Relaxed point defects in LiC (Cmce)

Each is one defect in a periodic cell, named by the atoms that it adds and removes. Nearby atoms may have rearranged, and its site needn't be the most stable one. Unless it was free, the lattice is the bulk crystal's, which may come from another functional.

C in place of one Li atom (C33Li31, charge +3), loosely relaxed in r2SCAN:
64
Lattice="5.3291 -6.043 -5.8249 5.3291 6.043 -5.8249 5.3291 -6.043 5.8249" pbc="T T T"
Li 9.266 -1.197 -10.125
C 10.65 -2.537 -9.107
C 7.989 -0.45 -8.385
Li 9.331 -1.785 -7.317
Li 6.697 1.111 -7.263
Li 9.284 1.158 -7.304
Li 6.786 4.06 -7.344
Li 11.86 -1.987 -7.219
C 13.301 -3.46 -6.267
C 10.704 -0.436 -6.26
C 8.036 2.517 -6.227
C 8.199 -2.867 -5.843
C 10.616 -5.508 -5.414
C 5.315 0.429 -5.376
C 5.821 -5.422 -5.249
C 7.492 -3.669 -5.225
Li 6.66 -7.427 -4.37
Li 9.384 -7.239 -4.445
Li 11.989 -7.145 -4.372
C 6.659 -4.551 -4.371
Li 11.989 -4.117 -4.372
Li 6.659 -1.236 -4.371
Li 9.437 -1.077 -4.402
Li 6.66 1.832 -4.371
Li 3.997 1.885 -4.34
Li 9.522 -4.128 -4.249
C 7.501 -5.421 -3.498
C 5.827 -3.665 -3.522
C 8.005 0.43 -3.367
C 10.641 -8.546 -3.289
C 13.361 -5.506 -3.33
C 10.673 -2.463 -3.238
C 5.121 -2.858 -2.906
C 8.103 -6.21 -2.749
C 7.925 -0.574 -2.62
C 10.68 -3.461 -2.477
C 2.617 -0.434 -2.48
C 5.286 2.517 -2.517
Li 9.175 1.22 -1.615
Li 11.992 -7.894 -1.531
Li 9.345 -7.811 -1.519
Li 6.624 1.11 -1.482
Li 6.658 -1.852 -1.388
Li 3.99 -1.785 -1.429
Li 9.306 -1.77 -1.4
Li 4.038 1.161 -1.437
Li 9.477 -4.823 -1.302
Li 6.874 -5.047 -1.212
C 8.018 -3.511 -0.373
C 5.333 -0.451 -0.359
C 10.727 -6.616 -0.299
C 10.55 -0.17 -0.172
C 7.975 -8.505 0.318
C 5.345 -5.481 0.323
C 2.668 -2.537 0.363
C 8.007 -2.504 0.371
Li 9.128 -10.167 1.332
Li 3.994 -4.158 1.422
Li 6.661 -7.128 1.454
Li 9.214 -7.121 1.485
Li 6.66 -4.076 1.454
C 7.975 -5.48 2.585
C 5.304 -3.51 3.28
Li 6.449 -5.041 4.122

C in place of one Li atom (C33Li31, charge -1), loosely relaxed in r2SCAN:
64
Lattice="5.3291 -6.043 -5.8249 5.3291 6.043 -5.8249 5.3291 -6.043 5.8249" pbc="T T T"
Li 9.377 -1.08 -10.184
C 10.66 -2.516 -9.139
C 7.895 -0.494 -8.361
Li 9.322 1.233 -7.451
Li 12.013 -1.883 -7.3
Li 9.333 -1.838 -7.332
Li 6.692 -1.922 -7.232
Li 6.649 1.194 -7.238
Li 6.67 4.288 -7.237
C 8.052 -3.5 -6.257
C 10.688 -0.407 -6.336
C 13.313 -3.541 -6.182
C 8.028 2.568 -6.236
C 8.103 -2.507 -5.501
C 10.655 -5.472 -5.442
C 5.339 0.469 -5.419
C 5.438 -5.625 -5.232
Li 9.397 -7.21 -4.378
Li 12 -7.186 -4.395
Li 9.337 -1.088 -4.441
Li 6.681 1.889 -4.394
Li 6.731 -7.089 -4.256
Li 9.17 -4.152 -4.328
Li 11.818 -4.098 -4.332
Li 6.691 -1.439 -4.248
Li 3.993 -1.224 -4.222
C 5.509 -5.032 -4.022
C 5.476 -3.808 -3.501
C 10.717 -8.618 -3.312
C 10.644 -2.44 -3.279
C 8.035 0.527 -3.335
C 8.421 -5.704 -3.151
C 13.124 -5.515 -3.249
C 5.247 -2.691 -2.914
C 7.957 -0.461 -2.573
C 2.678 -0.428 -2.556
C 5.37 2.523 -2.567
C 8.111 -6.692 -2.457
C 10.669 -3.403 -2.479
Li 6.778 -4.903 -1.823
Li 4.024 -1.791 -1.465
Li 6.612 -1.811 -1.467
Li 6.67 1.133 -1.472
Li 9.366 1.074 -1.472
Li 4.013 1.173 -1.47
Li 9.384 -8.009 -1.382
Li 9.397 -4.86 -1.404
Li 9.335 -1.751 -1.432
Li 1.359 1.119 -1.411
C 7.985 -3.48 -0.458
C 10.668 -0.387 -0.398
C 5.333 -0.444 -0.348
C 10.693 -6.645 -0.244
C 5.346 -5.443 0.235
C 7.991 -2.508 0.333
C 7.924 -8.582 0.391
C 2.705 -2.496 0.37
Li 6.647 -7.118 1.423
Li 4.018 -4.131 1.407
Li 6.676 -4.125 1.372
Li 9.339 -4.137 1.411
Li 8.944 -10.129 1.544
C 7.993 -5.504 2.477
C 5.34 -3.537 3.312

C in place of one Li atom (C33Li31, charge -3), loosely relaxed in r2SCAN:
64
Lattice="5.3291 -6.043 -5.8249 5.3291 6.043 -5.8249 5.3291 -6.043 5.8249" pbc="T T T"
C 10.58 -2.474 -9.159
C 8.014 -0.396 -8.423
Li 9.395 -1.704 -7.402
Li 6.691 -1.797 -7.307
Li 12.014 -1.832 -7.246
Li 9.287 1.18 -7.239
C 8.14 -3.268 -6.462
Li 6.997 -5.119 -6.304
C 13.269 -3.449 -6.179
C 10.617 -0.39 -6.175
C 7.947 2.576 -6.199
C 8.246 -2.309 -5.67
C 15.549 -5.653 -5.563
C 10.731 -5.464 -5.549
C 5.291 0.593 -5.497
Li 9.328 -3.998 -4.632
Li 14.571 -7.188 -4.39
Li 11.946 -7.12 -4.437
Li 6.61 -7.043 -4.365
C 7.675 -5.136 -4.361
Li 11.955 -4.074 -4.4
Li 6.799 -3.3 -4.356
Li 4.113 -1.079 -4.362
Li 9.206 -0.985 -4.4
Li 6.66 1.833 -4.37
Li 9.153 -6.993 -4.295
C 10.753 -8.456 -3.331
C 13.2 -5.43 -3.319
C 10.643 -2.468 -3.315
C 7.843 -5.804 -3.239
C 5.081 -2.551 -3.21
C 8.042 0.593 -3.227
C 10.606 -3.495 -2.598
C 5.372 2.562 -2.602
C 10.545 -9.405 -2.541
C 5.275 -3.548 -2.48
C 7.979 -0.454 -2.547
C 2.63 -0.407 -2.484
C 8.02 -6.603 -2.207
Li 6.607 -1.84 -1.563
Li 4.011 1.249 -1.56
Li 6.684 -4.996 -1.506
Li 9.244 -5.033 -1.462
Li 11.918 -4.85 -1.465
Li 9.251 -1.887 -1.519
Li 11.942 -1.835 -1.47
Li 6.707 1.211 -1.497
Li 9.361 1.26 -1.507
Li 9.343 -7.858 -1.402
Li 3.949 -1.798 -1.421
C 5.371 -0.44 -0.45
C 10.755 -6.492 -0.35
C 7.941 -3.482 -0.445
C 10.568 -0.584 -0.439
C 7.929 -2.514 0.35
C 7.964 -8.531 0.448
C 5.294 -5.461 0.441
C 2.644 -2.481 0.4
Li 9.292 -10.204 1.419
Li 9.309 -4.127 1.376
Li 6.663 -7.106 1.464
Li 6.636 -4.104 1.546
Li 3.982 -4.041 1.527
C 8.034 -5.517 2.511

C in place of one Li atom (C33Li31, charge +2, atomic moments summing to 0.5 μB), loosely relaxed in r2SCAN:
64
Lattice="5.3291 -6.043 -5.8249 5.3291 6.043 -5.8249 5.3291 -6.043 5.8249" pbc="T T T"
C 10.628 -2.558 -9.127
C 7.99 -0.461 -8.416
Li 6.68 -1.888 -7.283
Li 9.288 -1.877 -7.323
Li 9.251 1.04 -7.251
Li 6.714 4.146 -7.332
Li 11.85 -2 -7.234
C 8.036 -3.478 -6.255
C 8.051 2.51 -6.273
C 13.301 -3.469 -6.244
C 10.671 -0.467 -6.249
C 8.078 -2.475 -5.509
C 10.58 -5.528 -5.422
C 5.335 0.458 -5.404
C 5.747 -5.549 -5.121
Li 9.333 -4.001 -4.458
Li 6.668 -7.498 -4.391
Li 9.391 -7.25 -4.441
Li 11.98 -7.163 -4.385
Li 11.897 -4.138 -4.372
Li 6.744 -1.205 -4.41
Li 9.325 -1.096 -4.386
Li 6.666 1.813 -4.374
Li 3.994 1.866 -4.361
Li 14.597 -7.24 -4.313
C 6.329 -4.906 -3.998
C 5.774 -3.713 -3.496
C 10.661 -8.562 -3.297
C 7.342 -5.605 -3.308
C 13.343 -5.499 -3.337
C 10.64 -2.471 -3.25
C 8.005 0.491 -3.31
C 5.176 -2.693 -3.09
C 8.111 -6.35 -2.663
C 10.637 -3.483 -2.511
C 2.6 -0.453 -2.535
C 7.945 -0.495 -2.542
C 5.334 2.49 -2.545
Li 9.267 1.193 -1.561
Li 9.368 -7.845 -1.514
Li 12.001 -4.917 -1.477
Li 3.98 -1.767 -1.495
Li 6.632 1.108 -1.462
Li 1.386 1.236 -1.5
Li 3.985 1.152 -1.463
Li 9.475 -4.845 -1.363
Li 6.664 -1.841 -1.418
Li 9.312 -1.772 -1.43
Li 6.966 -5.197 -1.043
C 8.02 -3.532 -0.373
C 5.315 -0.471 -0.368
C 10.687 -6.579 -0.342
C 10.634 -0.243 -0.207
C 7.95 -8.493 0.314
C 5.314 -5.513 0.337
C 2.681 -2.558 0.334
C 8.009 -2.506 0.344
Li 9.071 -10.064 1.406
Li 3.999 -4.157 1.449
Li 6.618 -7.144 1.477
Li 9.257 -7.124 1.481
Li 6.644 -4.096 1.484
C 7.963 -5.517 2.512
C 5.313 -3.503 3.303

C in place of one Li atom (C33Li31, charge -2, atomic moments summing to 0.5 μB), loosely relaxed in r2SCAN:
64
Lattice="5.3291 -6.043 -5.8249 5.3291 6.043 -5.8249 5.3291 -6.043 5.8249" pbc="T T T"
C 10.626 -2.453 -9.161
C 8.014 -0.397 -8.423
Li 9.406 -1.703 -7.408
Li 6.701 -1.795 -7.306
Li 9.295 1.169 -7.264
Li 12.03 -1.845 -7.229
Li 6.994 -5.104 -6.453
C 8.169 -3.279 -6.456
C 13.278 -3.443 -6.177
C 10.664 -0.387 -6.193
C 7.942 2.538 -6.222
C 8.251 -2.321 -5.658
C 10.689 -5.455 -5.532
C 5.268 0.58 -5.488
Li 9.331 -3.982 -4.615
Li 6.588 -7.139 -4.5
Li 14.575 -7.159 -4.379
Li 9.19 -7.095 -4.367
Li 11.942 -7.102 -4.415
C 7.625 -5.199 -4.413
Li 11.955 -4.071 -4.394
Li 6.775 -3.286 -4.394
Li 9.198 -0.981 -4.397
Li 6.664 1.793 -4.374
Li 4.105 -1.075 -4.338
C 10.704 -8.44 -3.322
C 7.841 -5.827 -3.276
C 13.211 -5.432 -3.324
C 10.621 -2.479 -3.303
C 5.078 -2.557 -3.203
C 8.056 0.584 -3.223
C 10.557 -3.507 -2.59
C 5.407 2.579 -2.61
C 10.549 -9.402 -2.535
C 5.331 -3.548 -2.482
C 7.964 -0.453 -2.531
C 2.602 -0.409 -2.47
C 8.061 -6.546 -2.208
Li 4.046 1.257 -1.578
Li 11.919 -4.878 -1.478
Li 9.237 -1.871 -1.504
Li 6.592 -1.824 -1.541
Li 11.913 -1.85 -1.484
Li 6.714 1.206 -1.486
Li 9.364 1.253 -1.505
Li 9.352 -7.888 -1.36
Li 6.686 -4.921 -1.443
Li 9.263 -4.941 -1.382
Li 3.934 -1.807 -1.435
C 10.733 -6.497 -0.353
C 7.948 -3.463 -0.407
C 10.556 -0.564 -0.423
C 5.322 -0.433 -0.429
C 10.273 -11.65 0.276
C 7.955 -8.517 0.441
C 5.314 -5.467 0.432
C 2.639 -2.52 0.376
C 7.922 -2.486 0.375
Li 9.287 -10.179 1.428
Li 9.314 -4.115 1.406
Li 6.651 -7.111 1.485
Li 3.989 -4.066 1.521
Li 6.635 -4.095 1.567
C 8.026 -5.503 2.543

One interstitial Li atom (C76Li77, charge +1), relaxed in r2SCAN:
153
Lattice="-5.3291 0 11.6499 -7.9936 -9.0644 -5.8249 0 -12.0859 5.8249" pbc="T T T"
C -7.994 -11.585 -3.29
C -7.988 -12.582 -2.532
Li -6.671 -13.97 -1.462
Li -9.331 -10.945 -1.457
Li -6.688 -10.936 -1.461
Li -6.672 -7.919 -1.455
Li -3.999 -4.923 -1.443
C -7.992 -15.606 -0.385
C -5.252 -12.582 -0.38
C -7.984 -9.567 -0.366
C -5.325 -6.554 -0.368
C -2.666 -3.526 -0.373
C -7.997 -20.649 0.374
C -7.988 -14.602 0.365
C -5.231 -11.586 0.381
C -7.988 -8.565 0.385
C -5.33 -5.553 0.383
C -2.667 -2.526 0.381
Li -6.673 -19.246 1.445
Li -3.997 -7.189 1.436
Li -6.674 -16.252 1.456
Li -9.327 -16.249 1.45
Li -9.331 -13.226 1.451
Li -6.688 -13.238 1.459
Li -9.323 -10.207 1.454
Li -6.668 -10.202 1.46
Li -4.033 -10.153 1.496
Li -6.662 -7.173 1.468
Li -3.998 -4.164 1.456
Li -1.332 -4.164 1.457
Li -1.335 -1.134 1.462
Li -4.098 -13.299 1.589
C -2.658 -11.671 2.417
C -7.998 -17.629 2.537
C -7.983 -11.594 2.527
C -10.666 -8.57 2.53
C -5.323 -8.572 2.536
C -2.665 -5.558 2.516
C -5.354 -14.635 2.561
C -7.998 -18.627 3.292
C -10.655 -15.611 3.285
C -5.342 -15.634 3.313
C -7.989 -12.59 3.287
C -2.669 -12.586 3.274
C -10.66 -9.567 3.287
C -5.32 -9.574 3.288
C -2.664 -6.561 3.266
C -7.993 -6.529 3.305
C -5.337 -3.514 3.288
Li -9.321 -20.012 4.372
Li -9.326 -16.99 4.372
Li -6.674 -17.008 4.387
Li -9.326 -13.976 4.366
Li -6.673 -13.974 4.381
Li -4.009 -13.989 4.407
Li -11.981 -10.95 4.379
Li -9.324 -10.953 4.36
Li -6.666 -10.952 4.366
Li -4.001 -10.96 4.375
Li -1.325 -10.96 4.376
Li -9.328 -7.923 4.364
Li -6.661 -7.922 4.366
Li -3.995 -7.924 4.367
Li -1.332 -7.926 4.367
Li -6.661 -4.897 4.385
Li -3.997 -4.913 4.354
Li -1.337 -4.911 4.358
Li -3.994 -1.885 4.364
C -10.656 -12.589 5.448
C -5.328 -12.586 5.446
C -7.993 -9.561 5.439
C -2.664 -9.576 5.426
C -5.328 -6.536 5.439
C -2.671 -3.523 5.438
C -10.665 -18.634 5.459
C -7.995 -15.599 5.464
C -10.661 -17.631 6.209
C -7.995 -14.599 6.218
C -10.656 -11.588 6.201
C -5.333 -11.587 6.201
C -7.994 -8.561 6.194
C -2.664 -8.577 6.181
C -5.333 -5.534 6.191
C -2.675 -2.521 6.189
Li -9.339 -10.183 7.236
Li -6.651 -10.181 7.238
Li -9.322 -19.262 7.29
Li -11.99 -16.243 7.283
Li -9.326 -16.246 7.281
Li -6.663 -16.248 7.28
Li -11.996 -13.222 7.275
Li -9.333 -13.215 7.271
Li -6.659 -13.216 7.272
Li -3.994 -13.221 7.281
Li -12.002 -10.203 7.269
Li -3.986 -10.2 7.266
Li -1.333 -10.198 7.282
Li -9.327 -7.167 7.266
Li -6.66 -7.166 7.265
Li -3.985 -7.168 7.26
Li -6.649 -4.173 7.289
Li -3.987 -4.169 7.278
Li -3.971 -1.151 7.285
C -10.671 -8.541 8.337
C -5.317 -8.541 8.335
C -7.994 -17.612 8.38
C -10.652 -14.598 8.364
C -5.339 -14.599 8.36
C -7.995 -11.58 8.37
C -2.671 -11.583 8.36
C -7.994 -5.544 8.363
C -2.661 -5.548 8.355
C -5.305 -2.55 8.386
C -10.653 -15.6 9.116
C -2.676 -12.579 9.12
C -10.682 -9.541 9.087
C -5.305 -9.541 9.085
C -7.994 -6.548 9.112
C -5.317 -3.55 9.137
C -7.994 -12.513 9.206
Li -9.427 -10.893 10.045
Li -6.561 -10.893 10.04
Li -11.985 -20.016 10.199
Li -11.989 -16.992 10.192
Li -9.326 -16.983 10.211
Li -9.358 -14.008 10.158
Li -6.638 -14.01 10.155
Li -3.971 -10.935 10.19
Li -9.339 -7.921 10.185
Li -6.648 -7.921 10.183
Li -3.984 -7.922 10.192
Li -6.661 -4.923 10.208
Li -3.986 -4.93 10.204
Li -6.65 -1.902 10.234
C -10.659 -18.621 11.268
C -7.995 -15.527 11.323
C -5.418 -12.583 11.271
C -7.991 -9.715 11.312
C -5.332 -6.556 11.278
C -5.333 -0.5 11.271
Li -7.986 -12.034 11.696
C -10.656 -17.619 12.02
C -7.995 -14.467 11.993
C -5.417 -11.585 12.03
C -7.992 -8.649 11.972
C -5.328 -5.554 12.03
Li -9.339 -16.258 13.115
Li -6.618 -10.152 13.144
Li -3.986 -10.202 13.111
Li -6.66 -7.188 13.086
Li -6.561 -13.305 13.237
C -5.333 -8.571 14.185
C -5.334 -9.573 14.936
